Relaxed structures: amorphous Si59Y29Ta12 oxide

A learned potential made each cell by melting and quenching, and set its density. DFT then relaxed only the atoms.

A cell of the glass (O54Si16Ta4Y8), relaxed in r2SCAN:
82
Lattice="10.5273 0 0 0 10.5273 0 0 0 10.5273" pbc="T T T"
O 4.877 2.092 0.041
O 5.83 4.75 0.241
O 2.517 8.533 0.169
O 9.003 9.25 0.175
O 9.851 4.091 0.411
O 2.132 2.52 0.476
Si 8.219 7.855 0.582
O 9.356 6.67 0.795
Ta 4.188 3.649 0.95
Si 1.658 9.698 0.974
Si 9.502 5.182 1.536
Y 1.638 6.665 1.552
O 2.825 4.736 1.84
O 7.214 7.891 1.827
O 0.722 8.847 1.945
O 2.739 10.463 1.909
O 5.475 0.313 2.261
Y 1.339 3.131 2.494
O 5.223 4.076 2.528
O 8.216 5.006 2.537
O 0.269 5.192 2.505
O 3.585 2.271 2.599
Y 6.049 6.043 2.563
Si 3.99 0.671 2.715
O 2.689 7.656 3.182
Y 6.602 9.466 3.509
O 0.69 1.213 3.603
O 5.227 7.789 3.767
O 8.703 9.03 3.958
Y 1.57 9.518 4.007
O 3.76 0.121 4.218
Si 8.245 5.127 4.242
Si 3.762 7.365 4.375
Y 4.148 3.729 4.492
O 6.695 5.328 4.507
O 9.171 6.398 4.583
O 3.819 5.796 4.676
O 1.968 3.058 4.776
O 8.869 3.761 4.825
Si 9.224 7.973 5.03
Si 1.07 1.722 5.12
O 0.256 8.256 5.441
O 3.156 8.329 5.571
O 6.327 10.004 5.715
O 1.784 0.452 5.836
O 10.268 1.982 6.035
O 5.008 2.431 6.067
Si 9.028 2.979 6.246
O 8.172 8.05 6.298
Y 3.851 0.012 6.475
O 7.642 2.186 6.605
Si 7.155 9.181 6.809
Y 1.586 7.513 7.124
Si 6.129 2.321 7.205
O 9.377 4.018 7.416
O 2.54 5.731 7.665
O 5.991 8.523 7.746
O 8.148 10.051 7.851
O 5.565 0.993 8.07
O 10.229 6.552 8.136
O 2.98 8.996 8.139
O 5.952 5.909 8.296
O 2.648 1.308 8.354
O 6.215 3.384 8.41
O 1.103 3.73 8.731
Si 5.999 7.385 8.891
Si 2.265 4.959 9.029
Ta 9.904 4.975 8.97
O 9.865 1.528 9.131
Si 6.481 4.717 9.266
O 8.058 5.007 9.436
Ta 8.694 0.141 9.489
Ta 1.363 1.836 9.457
Si 3.671 8.834 9.574
Si 5.467 0.889 9.728
O 3.563 4.395 9.758
O 4.645 7.557 9.764
O 7.324 7.603 9.782
O 1.291 5.811 10.03
O 4.586 10.102 9.985
O 7.074 0.761 10.132
O 0.969 0.118 10.409

A cell of the glass (O55Si17Ta3Y9), relaxed in r2SCAN:
84
Lattice="10.627 0 0 0 10.627 0 0 0 10.627" pbc="T T T"
O 4.079 2.845 0.134
Si 4.014 6.249 0.109
O 5.637 6.159 0.242
O 0.891 1.437 0.321
O 3.331 7.678 0.428
Si 5.923 9.881 0.394
Y 2.012 3.561 0.698
O 9.126 8.114 0.735
O 8.078 4.962 0.848
Si 9.971 1.576 0.894
O 2.14 9.87 1.09
O 3.467 5.153 1.166
O 7.264 10.346 1.169
Y 5.765 4.291 1.469
Si 3.334 8.866 1.499
O 4.824 9.492 1.539
O 9.886 2.995 1.662
O 9.835 0.341 1.913
Si 9.08 4.434 1.993
Ta 8.505 9.22 2.023
O 6.625 2.386 2.112
O 10.291 5.426 2.425
O 7.183 8.11 2.649
O 1.908 2.785 2.752
O 3.198 8.333 3.048
O 8.168 4.068 3.289
Si 7.407 2.611 3.467
O 5.655 5.329 3.516
O 0.79 7.478 3.627
Y 0.042 0.961 3.931
Si 0.303 5.938 3.863
O 9.145 9.56 3.888
Y 5.587 7.667 4.029
O 1.426 10.06 4.041
Si 2.238 3.564 4.124
O 1.67 5.079 4.109
Si 1.893 8.549 4.092
O 8.562 1.696 4.164
O 3.753 3.579 4.643
O 6.331 2.647 4.732
O 9.903 5.809 5.051
O 1.242 2.684 5.165
Ta 5.463 4.439 5.23
Si 8.61 9.072 5.335
O 7.459 7.899 5.413
O 5.047 9.272 5.524
O 2.539 8.236 5.558
O 4.876 6.369 5.693
O 7.208 4.568 6.067
O 9.889 8.61 6.206
O 7.924 10.31 6.171
Y 7.927 2.03 6.282
Si 3.691 9.047 6.355
O 10.167 1.393 6.515
Y 8.571 6.308 6.602
Si 0.695 2.539 6.697
O 3.141 10.482 6.903
O 4.724 4.369 7.093
O 0.12 3.936 7.264
O 4.194 8.15 7.633
O 1.877 2.032 7.663
Ta 4.715 6.162 7.653
Y 6.445 9.122 7.682
Y 9.659 9.931 7.925
Si 3.063 1.005 8.018
O 6.438 6.569 8.088
O 4.458 1.806 8.244
O 7.548 0.886 8.263
O 8.302 8.341 8.333
O 8.715 3.162 8.473
O 9.252 5.687 8.649
Si 9.993 4.259 8.713
O 3.6 5.878 9.2
Si 7.85 2.074 9.318
O 2.754 0.369 9.467
O 0.382 9.882 9.566
Si 5.009 2.006 9.784
O 6.468 2.797 9.794
O 0.355 4.003 9.923
O 6.234 8.749 9.936
Y 7.755 6.886 10.079
O 5.354 0.51 10.218
O 8.863 1.461 10.387
Si 1.503 10.598 10.408

A cell of the glass (O52Si17Ta3Y7), relaxed in r2SCAN:
79
Lattice="10.3963 0 0 0 10.3963 0 0 0 10.3963" pbc="T T T"
Si 7.738 0.189 0.041
O 9.174 1.071 0.09
O 6.115 7.833 0.346
Si 3.006 0.599 0.52
O 8.505 4.494 0.477
O 3.975 1.901 0.704
Y 4.641 4.119 0.653
O 0.774 5.778 1.135
O 4.017 9.752 1.215
O 1.6 0.707 1.251
O 6.128 5.638 1.39
O 9.914 8.753 1.392
O 7.188 0.249 1.526
Si 6.232 7.238 1.87
O 2.646 7.614 1.874
O 6.203 3.112 2.008
Ta 7.997 3.877 2.195
O 2.947 4.828 2.241
Y 10.143 0.473 2.304
Si 1.903 6.185 2.263
Y 5.412 1.145 2.456
O 9.062 2.442 2.536
Si 3.677 8.724 2.535
O 7.571 7.62 2.592
O 4.998 7.822 2.765
Y 9.575 7.27 3.169
O 8.537 5.167 3.342
O 3.821 2.586 3.615
O 1.128 6.391 3.608
Si 2.949 3.942 3.709
O 3.455 9.832 3.658
O 1.387 3.606 4.036
O 0.096 9.21 3.968
O 5.91 0.634 4.628
O 3.616 5.098 4.634
O 8.573 0.116 4.745
O 0.448 1.239 4.713
Si 10.148 10.198 5.186
Y 3.61 0.958 5.324
Si 0.916 2.731 5.342
Si 7.13 10.311 5.399
O 6.816 8.714 5.675
O 4.723 7.167 5.95
O 10.041 3.432 6.109
Si 4.109 5.642 6.053
O 2.249 2.442 6.157
O 5.158 4.548 6.592
O 2.667 10.007 6.642
Si 5.758 8.134 6.75
O 0.037 9.737 6.69
O 7.407 3.535 6.837
O 7.336 0.534 6.895
O 2.905 5.65 7.104
Si 8.954 3.568 7.311
O 5.284 2.003 7.498
O 5.223 9.614 7.548
Si 5.947 3.553 7.559
Si 6.091 0.621 7.882
Ta 1.526 9.738 8.046
O 6.164 7.343 8.077
O 9.065 2.255 8.245
O 9.114 4.871 8.284
O 2.675 7.952 8.326
Si 2.662 6.335 8.539
O 0.876 1.008 8.727
O 1.217 5.756 8.925
O 5.948 4.092 9.098
O 0.403 8.697 9.26
O 6.52 0.675 9.433
Si 10.117 1.873 9.392
O 3.034 10.295 9.434
Y 7.086 6.068 9.611
Y 4.449 8.471 9.573
O 3.799 6.081 9.685
O 8.251 9.209 9.768
O 0.345 3.239 10.023
Ta 10.237 5.093 9.992
O 9.141 6.83 10.061
Si 9.588 8.398 10.251

A cell of the glass (O53Si16Ta3Y9), relaxed in r2SCAN:
81
Lattice="10.5014 0 0 0 10.5014 0 0 0 10.5014" pbc="T T T"
O 9.855 1.912 0.028
O 0.282 9.877 0.138
O 5.419 1.611 0.178
O 7.331 7.865 0.165
O 9.824 4.616 0.274
Si 8.989 3.257 0.429
O 3.619 6.745 0.382
Si 3.783 1.24 0.497
O 1.804 4.906 0.483
Y 6.181 9.923 0.548
O 3.895 10.113 0.64
O 4.491 4.35 0.728
Y 2.332 8.516 0.756
Si 9.887 0.512 0.93
O 8.44 10.28 1.082
Y 9.364 8.044 1.255
Y 5.67 6.412 1.457
O 3.443 1.868 1.924
O 8.508 2.957 1.943
O 6.873 4.807 2.055
O 0.854 7.945 2.334
O 5.701 8.703 2.315
O 0.048 0.867 2.363
Y 4.825 3.264 2.653
O 3.226 8.33 3.018
Si 7.798 3.968 3.057
O 4.42 5.367 3.122
O 8.556 7.231 3.052
Si 4.73 8.657 3.608
Si 0.416 0.766 3.943
O 8.912 4.781 3.903
O 6.718 3.212 4.027
Ta 1.55 7.96 4.127
O 0.769 9.72 4.235
O 1.597 1.843 4.264
Si 9.092 6.377 4.299
O 5.178 7.381 4.521
Si 4.321 5.99 4.599
O 0.153 6.756 4.639
O 4.626 9.951 4.586
O 4.195 2.614 4.771
O 9.649 1.094 4.913
O 2.736 6.306 4.902
Si 2.724 2.192 5.394
O 8.333 6.564 5.731
O 2.52 8.753 5.706
O 4.86 4.973 5.757
Si 3.652 9.889 5.916
Ta 5.83 3.143 6.03
O 2.966 0.812 6.191
O 7.286 1.886 6.279
O 2.196 3.315 6.451
Ta 9.089 1.267 6.736
Y 2.591 5.502 7.067
Si 8.715 6.932 7.268
O 4.48 9.565 7.256
O 4.837 2.544 7.41
O 10.063 7.765 7.405
O 0.459 1.009 7.495
O 6.843 4.153 7.451
O 9.349 3.017 7.667
O 3.883 7.008 7.698
O 8.737 10.29 7.693
O 7.388 7.608 7.947
Si 8.272 4.094 8.203
O 8.873 5.567 8.188
Si 3.974 8.451 8.325
Y 0.396 9.466 8.334
Y 1.462 2.668 8.471
O 0.917 4.942 8.581
O 3.49 4.603 8.964
O 2.538 8.869 8.994
Y 5.438 3.528 9.318
Si 6.567 7.327 9.294
O 5.317 8.46 9.371
O 7.847 3.474 9.728
O 6.1 5.855 9.704
O 2.858 1.764 9.787
Si 0.546 5.464 10.078
O 0.299 7.044 10.301
Si 3.316 5.193 10.487

A cell of the glass (O54Si16Ta4Y8), relaxed in r2SCAN:
82
Lattice="10.5273 0 0 0 10.5273 0 0 0 10.5273" pbc="T T T"
O 10.095 2.135 0.143
O 5.999 8.793 0.058
Ta 5.793 2.053 0.548
O 1.722 6.786 0.704
O 8.601 4.328 0.766
O 1.551 0.309 1.026
Si 8.999 2.787 1.1
O 7.631 1.929 1.257
O 9.916 7.959 1.735
Si 5.971 8.661 1.656
O 4.716 7.734 2.116
O 0.874 4.831 2.238
Si 1.839 6.125 2.196
O 7.351 8.119 2.238
O 5.073 2.454 2.283
O 5.66 10.13 2.347
O 3.343 5.565 2.384
Si 1.904 0.753 2.503
O 1.971 2.4 2.554
O 9.735 2.88 2.619
Si 8.831 8.108 2.864
Si 0.766 3.396 2.957
Si 4.521 6.448 3.099
O 3.189 10.516 3.159
O 1.541 7.227 3.327
O 0.649 0.442 3.456
O 5.835 5.674 3.451
O 9.016 9.488 3.737
Si 4.74 10.355 3.679
Si 5.323 2.632 3.878
O 8.92 6.929 3.975
O 6.839 3.103 4.285
O 5.117 1.155 4.498
O 3.802 6.93 4.541
Si 10.288 10.129 4.466
O 0.675 3.533 4.571
O 4.327 3.636 4.699
O 5.048 9.188 4.742
Y 8.917 3.087 4.814
Ta 1.994 7.642 5.174
O 0.707 9.067 5.237
O 9.676 0.798 5.432
Y 6.084 4.961 5.485
Si 8.426 6.758 5.501
O 8.438 5.079 5.69
O 6.85 7.203 5.699
Y 2.489 4.154 5.808
O 1.409 6.108 5.971
Ta 5.057 8.015 6.283
O 3.146 8.401 6.513
O 9.357 7.323 6.644
O 8.482 2.326 6.936
O 4.773 6.191 6.866
Si 9.236 0.815 7.026
O 8.171 10.242 7.384
O 6.346 3.85 7.469
O 1.022 3.88 7.597
O 3.509 3.59 7.661
Y 10.203 5.667 7.685
O 5.469 9.001 7.815
O 0.006 0.961 7.937
Si 7.557 3.047 8.124
Si 2.214 3.454 8.631
O 8.596 4.186 8.721
O 1.2 6.821 8.756
Y 4.977 5.112 8.856
O 7.177 1.905 9.208
Y 7.306 10.161 9.294
O 1.999 2.053 9.364
O 1.696 9.619 9.407
Y 3.954 9.241 9.451
O 3.749 6.997 9.552
O 2.499 4.687 9.729
O 9.3 6.396 9.667
Ta 0.64 0.681 9.782
Si 2.318 6.306 9.764
O 6.739 5.739 9.869
Si 8.223 5.243 9.997
O 9.517 10.069 9.984
O 5.057 0.592 10.18
O 5.127 3.487 10.281
Y 10.516 8.13 10.274

A cell of the glass (O52Si17Ta3Y7), relaxed in r2SCAN:
79
Lattice="10.3963 0 0 0 10.3963 0 0 0 10.3963" pbc="T T T"
Si 4.637 1.601 0.266
O 0.937 6.811 0.297
Si 8.948 5.069 0.4
O 6.92 9.419 0.547
Si 9.957 7.724 0.555
O 3.146 1.22 0.783
O 3.235 7.693 0.773
O 0.545 0.994 0.884
O 1.796 3.453 1.149
O 7.59 4.567 1.196
Ta 1.836 5.373 1.273
Ta 5.768 5.512 1.308
O 5.719 1.82 1.412
Si 1.848 1.851 1.502
O 10.117 4.946 1.545
O 3.865 5.237 1.463
O 6.228 7.251 1.782
Si 6.234 8.902 1.928
O 4.691 9.392 1.967
O 9.792 7.979 2.137
Y 7.513 2.462 2.285
Si 3.441 8.393 2.266
O 2.116 9.039 2.895
Y 0.052 10.056 2.894
O 5.86 4.507 2.979
O 1.764 5.828 3.008
O 9.037 1.281 3.068
O 1.781 1.47 3.062
O 6.925 9.464 3.285
O 3.917 7.391 3.467
Y 9.911 5.932 3.703
O 7.861 5.945 4.037
Y 4.048 5.287 4.24
O 7.729 3.312 4.317
O 5.172 0.826 4.361
Si 6.917 4.715 4.369
Si 6.277 10.147 4.654
Y 3.164 1.468 4.934
O 0.156 7.634 4.899
O 2.818 3.696 4.991
O 0.159 4.317 5.124
Y 2.351 8.016 5.052
O 10.113 10.169 5.076
Y 9.339 1.99 5.305
O 5.774 4.933 5.431
O 7.491 0.35 5.681
O 6.007 8.929 5.771
O 2.742 9.923 5.782
Si 1.437 3.705 5.913
Si 10.081 8.802 5.948
O 1.124 2.105 6.02
O 3.31 6.345 6.137
O 8.62 8.517 6.595
Si 7.287 9.41 6.691
O 0.879 8.802 7.017
O 8.906 2.482 7.338
O 1.874 4.527 7.293
O 3.302 1.332 7.404
Si 3.214 5.453 7.497
Ta 2.147 10.377 7.629
O 4.511 4.495 7.742
O 6.987 9.654 8.246
O 0.655 0.67 8.654
Si 8.415 2.757 8.796
O 6.8 3.101 8.766
O 3.135 6.451 8.825
Si 5.407 3.913 8.95
O 2.843 9.13 8.884
O 5.157 8.165 9.427
O 5.113 0.429 9.641
O 9.133 4.042 9.564
Si 3.561 7.851 9.553
Si 6.044 9.531 9.554
O 8.782 1.432 9.808
O 4.435 2.982 9.829
Si 10.125 0.463 9.937
O 5.761 5.252 9.853
O 9.896 9.243 10.257
O 8.821 6.655 10.384
